Relaxed structures from a DFT study of the reaction Br* + H* → HBr(g) (recombinative desorption) at facing atoms of two dimer rows (Ge-Br and Ge-H) on otherwise clean Si(001)-2×1

They can include metastable forms and reference structures, such as a clean host or a free molecule. Learned potentials proposed many of the starting structures, and made any amorphous part.

A slab (BrGe2H33Si110), relaxed in r2SCAN+rVV10 with the first 64 atoms held:
146
Lattice="15.3748 0 0 0 15.3748 0 0 0 25" pbc="T T F"
H 1.922 0.789 6
H 5.766 0.789 6
H 9.609 0.789 6
H 13.453 0.789 6
H 1.922 3.055 6
H 5.766 3.055 6
H 9.609 3.055 6
H 13.453 3.055 6
H 1.922 4.633 6
H 5.766 4.633 6
H 9.609 4.633 6
H 13.453 4.633 6
H 1.922 6.899 6
H 5.766 6.899 6
H 9.609 6.899 6
H 13.453 6.899 6
H 1.922 8.476 6
H 5.766 8.476 6
H 9.609 8.476 6
H 13.453 8.476 6
H 1.922 10.742 6
H 5.766 10.742 6
H 9.609 10.742 6
H 13.453 10.742 6
H 1.922 12.32 6
H 5.766 12.32 6
H 9.609 12.32 6
H 13.453 12.32 6
H 1.922 14.586 6
H 5.766 14.586 6
H 9.609 14.586 6
H 13.453 14.586 6
Si 1.922 1.922 6.968
Si 5.766 1.922 6.968
Si 9.609 1.922 6.968
Si 13.453 1.922 6.968
Si 1.922 5.766 6.968
Si 5.766 5.766 6.968
Si 9.609 5.766 6.968
Si 13.453 5.766 6.968
Si 1.922 9.609 6.968
Si 5.766 9.609 6.968
Si 9.609 9.609 6.968
Si 13.453 9.609 6.968
Si 1.922 13.453 6.968
Si 5.766 13.453 6.968
Si 9.609 13.453 6.968
Si 13.453 13.453 6.968
Si 0 1.922 8.327
Si 3.844 1.922 8.327
Si 7.687 1.922 8.327
Si 11.531 1.922 8.327
Si 0 5.766 8.327
Si 3.844 5.766 8.327
Si 7.687 5.766 8.327
Si 11.531 5.766 8.327
Si 0 9.609 8.327
Si 3.844 9.609 8.327
Si 7.687 9.609 8.327
Si 11.531 9.609 8.327
Si 0 13.453 8.327
Si 3.844 13.453 8.327
Si 7.687 13.453 8.327
Si 11.531 13.453 8.327
Si 3.914 0 9.679
Si 7.674 0 9.679
Si 11.591 0 9.679
Si 15.355 0 9.69
Si 3.864 3.847 9.691
Si 7.642 3.842 9.681
Si 11.54 3.84 9.681
Si 15.308 3.845 9.688
Si 3.915 7.687 9.68
Si 7.681 7.687 9.684
Si 11.582 7.687 9.68
Si 15.342 7.687 9.683
Si 3.863 11.528 9.691
Si 7.641 11.533 9.681
Si 11.54 11.535 9.681
Si 15.308 11.529 9.688
Si 1.961 0 10.936
Si 9.638 0 10.937
Si 1.946 7.687 10.92
Si 1.888 3.847 10.956
Si 9.589 3.852 10.958
Si 9.64 7.688 10.955
Si 1.888 11.527 10.956
Si 9.588 11.522 10.958
Si 5.799 0 11.136
Si 13.474 0 11.143
Si 5.752 3.836 11.128
Si 13.413 3.836 11.135
Si 5.8 7.687 11.137
Si 13.465 7.688 11.14
Si 5.752 11.539 11.128
Si 13.413 11.539 11.135
Si 1.928 1.92 12.279
Si 9.612 1.917 12.263
Si 1.923 5.793 12.274
Si 9.605 5.767 12.282
Si 1.923 9.582 12.274
Si 9.605 9.608 12.283
Si 1.928 13.455 12.279
Si 9.611 13.458 12.262
Si 5.786 1.919 12.543
Si 5.831 5.753 12.528
Si 13.394 5.756 12.536
Si 5.831 9.621 12.527
Si 13.393 9.619 12.535
Si 5.786 13.455 12.544
Si 13.428 1.919 12.553
Si 13.427 13.456 12.553
Si 3.797 5.767 13.745
Si 3.797 9.609 13.745
Si 3.764 1.795 13.806
Si 11.404 1.82 13.814
Si 0.092 2.01 13.795
Si 7.804 2.027 13.804
Si 0.05 5.637 13.772
Si 7.832 5.68 13.797
Si 11.401 5.903 13.839
Si 11.401 9.473 13.839
Si 0.05 9.735 13.772
Si 7.831 9.694 13.798
Si 7.804 13.347 13.804
Si 0.091 13.363 13.794
Si 3.763 13.581 13.806
Si 11.404 13.555 13.813
Si 1.004 -0.001 14.545
Si 8.674 0 14.539
Si 2.845 3.794 14.533
Si 10.518 3.862 14.526
Si 10.517 11.514 14.526
Si 2.844 11.582 14.533
Si 0.756 7.686 14.565
Ge 3.145 7.688 15.018
Ge 8.464 7.687 14.964
Si 0.617 3.836 15.235
Si 8.3 3.85 15.238
Si 0.617 11.536 15.235
Si 8.3 11.523 15.237
Si 3.234 0.001 15.279
Si 10.895 0 15.269
Si 10.944 7.688 15.37
H 3.51 7.688 16.5
Br 7.25 7.686 16.997

A slab (BrGe2H35Si110), relaxed in r2SCAN+rVV10 with the first 64 atoms held:
148
Lattice="15.3748 0 0 0 15.3748 0 0 0 25" pbc="T T F"
H 1.922 0.789 6
H 5.766 0.789 6
H 9.609 0.789 6
H 13.453 0.789 6
H 1.922 3.055 6
H 5.766 3.055 6
H 9.609 3.055 6
H 13.453 3.055 6
H 1.922 4.633 6
H 5.766 4.633 6
H 9.609 4.633 6
H 13.453 4.633 6
H 1.922 6.899 6
H 5.766 6.899 6
H 9.609 6.899 6
H 13.453 6.899 6
H 1.922 8.476 6
H 5.766 8.476 6
H 9.609 8.476 6
H 13.453 8.476 6
H 1.922 10.742 6
H 5.766 10.742 6
H 9.609 10.742 6
H 13.453 10.742 6
H 1.922 12.32 6
H 5.766 12.32 6
H 9.609 12.32 6
H 13.453 12.32 6
H 1.922 14.586 6
H 5.766 14.586 6
H 9.609 14.586 6
H 13.453 14.586 6
Si 1.922 1.922 6.968
Si 5.766 1.922 6.968
Si 9.609 1.922 6.968
Si 13.453 1.922 6.968
Si 1.922 5.766 6.968
Si 5.766 5.766 6.968
Si 9.609 5.766 6.968
Si 13.453 5.766 6.968
Si 1.922 9.609 6.968
Si 5.766 9.609 6.968
Si 9.609 9.609 6.968
Si 13.453 9.609 6.968
Si 1.922 13.453 6.968
Si 5.766 13.453 6.968
Si 9.609 13.453 6.968
Si 13.453 13.453 6.968
Si 0 1.922 8.327
Si 3.844 1.922 8.327
Si 7.687 1.922 8.327
Si 11.531 1.922 8.327
Si 0 5.766 8.327
Si 3.844 5.766 8.327
Si 7.687 5.766 8.327
Si 11.531 5.766 8.327
Si 0 9.609 8.327
Si 3.844 9.609 8.327
Si 7.687 9.609 8.327
Si 11.531 9.609 8.327
Si 0 13.453 8.327
Si 3.844 13.453 8.327
Si 7.687 13.453 8.327
Si 11.531 13.453 8.327
Si 3.908 0 9.682
Si 7.672 0 9.687
Si 11.596 0 9.681
Si 15.359 0 9.689
Si 3.859 3.841 9.685
Si 7.635 3.843 9.685
Si 11.55 3.841 9.685
Si 15.322 3.842 9.685
Si 3.9 7.687 9.68
Si 7.66 7.687 9.68
Si 11.586 7.687 9.68
Si 15.347 7.687 9.68
Si 3.859 11.534 9.685
Si 7.635 11.532 9.685
Si 11.55 11.533 9.685
Si 15.322 11.533 9.685
Si 1.957 0.001 10.943
Si 9.644 -0.001 10.941
Si 1.94 7.688 10.93
Si 9.626 7.687 10.932
Si 1.898 3.848 10.958
Si 9.59 3.846 10.954
Si 1.898 11.527 10.957
Si 9.59 11.527 10.955
Si 5.793 0 11.144
Si 13.478 0.001 11.145
Si 5.74 3.834 11.13
Si 13.431 3.835 11.134
Si 5.783 7.688 11.139
Si 13.468 7.687 11.138
Si 5.74 11.542 11.13
Si 13.43 11.539 11.134
Si 1.922 1.919 12.279
Si 9.609 1.916 12.276
Si 1.891 5.778 12.263
Si 9.58 5.776 12.265
Si 1.891 9.597 12.263
Si 9.581 9.597 12.265
Si 1.923 13.457 12.277
Si 9.609 13.456 12.274
Si 5.773 5.751 12.531
Si 13.47 5.754 12.535
Si 5.773 9.625 12.531
Si 13.469 9.621 12.534
Si 5.761 1.92 12.554
Si 13.446 1.92 12.556
Si 5.761 13.455 12.555
Si 13.446 13.455 12.555
Si 3.737 1.799 13.82
Si 11.42 1.803 13.82
Si 0.099 2.019 13.809
Si 7.789 2.02 13.808
Si 0.116 5.708 13.797
Si 7.794 5.653 13.781
Si 3.736 5.787 13.753
Si 11.431 5.798 13.762
Si 3.735 9.591 13.754
Si 11.431 9.578 13.762
Si 0.116 9.664 13.796
Si 7.794 9.724 13.781
Si 0.1 13.355 13.808
Si 7.79 13.354 13.807
Si 3.736 13.577 13.82
Si 11.42 13.574 13.818
Si 0.995 -0.001 14.548
Si 8.678 0.001 14.545
Si 2.808 3.801 14.538
Si 10.486 3.81 14.539
Si 2.806 11.576 14.54
Si 10.487 11.565 14.539
Ge 8.329 7.689 14.936
Si 0.614 7.687 14.981
Si 10.782 7.688 15.014
Ge 3.054 7.689 15.055
Si 0.595 3.858 15.229
Si 0.592 11.516 15.228
Si 3.22 0.001 15.288
Si 10.901 0 15.287
Si 8.276 3.846 15.251
Si 8.278 11.531 15.253
H 0.094 7.686 16.38
H 11.311 7.688 16.405
H 3.655 7.689 16.462
Br 7.461 7.687 17.113

A slab (BrGe2H33Si110), relaxed in r2SCAN+rVV10 with the first 64 atoms held:
146
Lattice="15.3748 0 0 0 15.3748 0 0 0 25" pbc="T T F"
H 1.922 0.789 6
H 5.766 0.789 6
H 9.609 0.789 6
H 13.453 0.789 6
H 1.922 3.055 6
H 5.766 3.055 6
H 9.609 3.055 6
H 13.453 3.055 6
H 1.922 4.633 6
H 5.766 4.633 6
H 9.609 4.633 6
H 13.453 4.633 6
H 1.922 6.899 6
H 5.766 6.899 6
H 9.609 6.899 6
H 13.453 6.899 6
H 1.922 8.476 6
H 5.766 8.476 6
H 9.609 8.476 6
H 13.453 8.476 6
H 1.922 10.742 6
H 5.766 10.742 6
H 9.609 10.742 6
H 13.453 10.742 6
H 1.922 12.32 6
H 5.766 12.32 6
H 9.609 12.32 6
H 13.453 12.32 6
H 1.922 14.586 6
H 5.766 14.586 6
H 9.609 14.586 6
H 13.453 14.586 6
Si 1.922 1.922 6.968
Si 5.766 1.922 6.968
Si 9.609 1.922 6.968
Si 13.453 1.922 6.968
Si 1.922 5.766 6.968
Si 5.766 5.766 6.968
Si 9.609 5.766 6.968
Si 13.453 5.766 6.968
Si 1.922 9.609 6.968
Si 5.766 9.609 6.968
Si 9.609 9.609 6.968
Si 13.453 9.609 6.968
Si 1.922 13.453 6.968
Si 5.766 13.453 6.968
Si 9.609 13.453 6.968
Si 13.453 13.453 6.968
Si 0 1.922 8.327
Si 3.844 1.922 8.327
Si 7.687 1.922 8.327
Si 11.531 1.922 8.327
Si 0 5.766 8.327
Si 3.844 5.766 8.327
Si 7.687 5.766 8.327
Si 11.531 5.766 8.327
Si 0 9.609 8.327
Si 3.844 9.609 8.327
Si 7.687 9.609 8.327
Si 11.531 9.609 8.327
Si 0 13.453 8.327
Si 3.844 13.453 8.327
Si 7.687 13.453 8.327
Si 11.531 13.453 8.327
Si 3.908 0 9.68
Si 7.671 0 9.687
Si 11.595 0 9.681
Si 15.359 0 9.687
Si 3.857 3.841 9.684
Si 7.635 3.843 9.684
Si 11.549 3.842 9.685
Si 15.325 3.842 9.686
Si 3.897 7.687 9.683
Si 7.662 7.688 9.683
Si 11.585 7.687 9.681
Si 15.35 7.687 9.68
Si 3.857 11.534 9.684
Si 7.634 11.532 9.683
Si 11.549 11.533 9.685
Si 15.325 11.532 9.686
Si 1.956 0 10.94
Si 9.642 0 10.94
Si 1.938 7.687 10.94
Si 9.628 7.688 10.94
Si 1.9 3.846 10.962
Si 9.589 3.847 10.955
Si 1.9 11.528 10.962
Si 9.588 11.529 10.954
Si 5.791 0 11.142
Si 13.478 0 11.142
Si 5.738 3.831 11.126
Si 13.431 3.833 11.131
Si 5.782 7.688 11.14
Si 13.47 7.688 11.136
Si 5.738 11.544 11.126
Si 13.431 11.542 11.131
Si 1.923 1.915 12.276
Si 9.606 1.917 12.274
Si 1.894 5.778 12.274
Si 9.576 5.776 12.273
Si 1.895 9.596 12.274
Si 9.576 9.6 12.272
Si 1.922 13.46 12.276
Si 9.605 13.458 12.273
Si 5.771 5.746 12.527
Si 13.472 5.754 12.528
Si 5.771 9.63 12.526
Si 13.471 9.621 12.528
Si 5.757 1.919 12.552
Si 13.447 1.919 12.553
Si 5.758 13.456 12.552
Si 13.447 13.456 12.554
Si 3.736 1.792 13.82
Si 11.42 1.803 13.814
Si 0.101 2.014 13.806
Si 7.785 2.019 13.804
Si 7.785 5.644 13.781
Si 0.106 5.693 13.798
Si 3.743 5.778 13.758
Si 11.443 5.796 13.764
Si 3.743 9.597 13.759
Si 11.442 9.579 13.764
Si 0.106 9.681 13.798
Si 7.785 9.731 13.781
Si 0.101 13.36 13.805
Si 7.786 13.355 13.804
Si 3.735 13.582 13.819
Si 11.419 13.572 13.814
Si 0.998 0 14.55
Si 8.671 0 14.545
Si 2.81 3.795 14.534
Si 10.49 3.811 14.536
Si 2.809 11.58 14.534
Si 10.489 11.564 14.537
Si 0.631 7.687 14.913
Ge 8.304 7.687 14.926
Ge 3.059 7.688 15.05
Si 10.76 7.688 14.965
Si 0.597 3.847 15.23
Si 8.277 3.841 15.25
Si 0.596 11.527 15.231
Si 3.222 0 15.295
Si 10.895 0 15.277
Si 8.276 11.534 15.251
H 3.639 7.688 16.466
Br 7.425 7.687 17.099
